Relaxed surfaces of W3S5Se5 (P1)

Miller indices refer to the conventional cell with roughly a = 9.6 Å, b = 9.6 Å, c = 11.6 Å, alpha = 74.9°, beta = 98.0°, gamma = 120.2°. A slab's termination, or an adsorbate's site, needn't be the most stable one. Unless it was free, the lattice is the bulk crystal's, which may come from another functional.

A (001) slab (15 S, 15 Se and 9 W atoms), relaxed in r2SCAN+rVV10 with the first 9 atoms held:
39
Lattice="9.5678 0 0 4.7415 8.3099 0 0 0 23.0527" pbc="T T F"
S 1.331 0.667 10.616
S 7.722 0.675 10.681
S 2.882 3.422 10.68
S 6.119 3.433 10.682
S 9.285 3.419 10.669
S 7.68 6.197 10.66
S 10.846 6.176 10.69
Se 4.512 0.66 10.867
Se 4.492 6.202 10.858
Se 1.329 0.654 7.38
S 4.541 0.665 7.609
S 7.686 0.653 7.569
S 2.922 3.442 7.57
S 6.091 3.426 7.568
S 9.275 3.438 7.551
S 4.476 6.183 7.599
S 7.682 6.186 7.559
S 10.867 6.201 7.578
W 4.508 2.523 9.143
W 7.694 2.505 9.114
W 10.88 2.52 9.096
W 6.096 5.265 9.124
W 9.272 5.268 9.118
W 12.447 5.267 9.141
W 7.674 8.031 9.111
W 10.869 8.034 9.15
W 14.03 8.049 9.113
Se 10.154 1.195 13.936
Se 4.122 3.182 13.91
Se 7.772 5.257 13.851
Se 11.399 7.437 13.862
Se 8.194 7.435 14.667
Se 7.044 1.263 14.79
Se 4.612 5.343 14.757
Se 10.599 3.328 14.854
Se 12.124 6.089 15.641
Se 6.138 8.106 15.628
Se 4.928 1.869 15.668
Se 8.503 4.017 15.705

A (001) slab (15 S, 15 Se and 9 W atoms), relaxed in r2SCAN+rVV10 with the first 9 atoms held:
39
Lattice="9.5678 0 0 4.7415 8.3099 0 0 0 23.0546" pbc="T T F"
Se 1.334 0.653 12.187
S 7.689 0.647 12.392
S 4.546 0.67 12.429
S 2.925 3.441 12.389
S 6.088 3.428 12.378
S 9.271 3.437 12.367
S 4.469 6.185 12.431
S 7.682 6.185 12.373
S 10.865 6.202 12.39
Se 2.971 0.844 7.441
Se 6.583 2.878 7.361
Se 10.228 4.975 7.446
Se 4.174 7.12 7.437
Se 7.066 5.038 8.199
Se 3.496 2.97 8.346
Se 10.582 7.135 8.325
Se 9.401 0.929 8.407
Se 5.017 5.745 9.136
Se 7.286 1.617 9.209
Se 8.45 7.758 9.163
Se 11.009 3.702 9.255
W 7.692 2.505 13.929
W 10.881 2.519 13.913
W 6.098 5.264 13.942
W 9.273 5.27 13.934
W 7.671 8.029 13.93
W 14.035 8.053 13.934
W 4.509 2.523 13.959
W 12.442 5.265 13.959
W 10.87 8.032 13.966
S 1.327 0.672 15.448
S 7.719 0.673 15.497
S 2.885 3.421 15.498
S 6.115 3.431 15.497
S 9.286 3.423 15.481
S 7.683 6.189 15.487
S 10.85 6.181 15.509
Se 4.511 0.658 15.673
Se 4.491 6.201 15.667
